Relaxed crystal structures

Y2CH2 (P-3m1), relaxed in PBE:
{"group": "P-3m1", "cell": {"a": 3.665, "c": 6.008}, "sites": [["Y", "2d", "1/3", "2/3", 0.225], ["C", "1a", 0, 0, 0], ["H", "2d", "1/3", "2/3", 0.6106]]}

YRe2SiC (Cmcm), relaxed in PBE:
{"group": "Cmcm", "cell": {"a": 3.95, "b": 10.894, "c": 7.287}, "sites": [["Y", "4c", 0, 0.5424, 0.25], ["Re", "8f", 0, 0.8264, 0.0613], ["Si", "4c", 0, 0.2649, 0.25], ["C", "4a", 0, 0, 0]]}

YTaC2 (R-3m), relaxed in PBE:
{"group": "R-3m", "cell": {"a": 3.302, "c": 16.768}, "sites": [["Y", "3a", 0, 0, 0], ["Ta", "3b", 0, 0, 0.5], ["C", "6c", 0, 0, 0.239]]}

YHfC2 (R-3m), relaxed in PBE:
{"group": "R-3m", "cell": {"a": 3.41, "c": 17.002}, "sites": [["Y", "3a", 0, 0, 0], ["Hf", "3b", 0, 0, 0.5], ["C", "6c", 0, 0, 0.2415]]}

Y2Ta3C5 (R-3m), relaxed in PBE:
{"group": "R-3m", "cell": {"a": 3.27, "c": 41.313}, "sites": [["Ta", "3a", 0, 0, 0], ["Ta", "6c", 0, 0, 0.198], ["Y", "6c", 0, 0, 0.4008], ["C", "6c", 0, 0, 0.3037], ["C", "6c", 0, 0, 0.1068], ["C", "3b", 0, 0, 0.5]]}

YTa2C2 (R-3m), relaxed in PBE:
{"group": "R-3m", "cell": {"a": 3.258, "c": 23.937}, "sites": [["Y", "3a", 0, 0, 0], ["Ta", "6c", 0, 0, 0.2193], ["C", "6c", 0, 0, 0.4029]]}

Y3Ta5C7 (R3m), relaxed in PBE:
{"group": "R3m", "cell": {"a": 6.547, "c": 16.185}, "sites": [["Ta", "3a", 0, 0, 0], ["Y", "9b", 0.5002, 0.4998, 0.0027], ["Ta", "3a", 0, 0, 0.5026], ["Ta", "9b", 0.5074, 0.4926, 0.5047], ["C", "3a", 0, 0, 0.244], ["C", "9b", 0.5075, 0.4925, 0.2447], ["C", "9b", 0.4939, 0.5061, 0.7591]]}
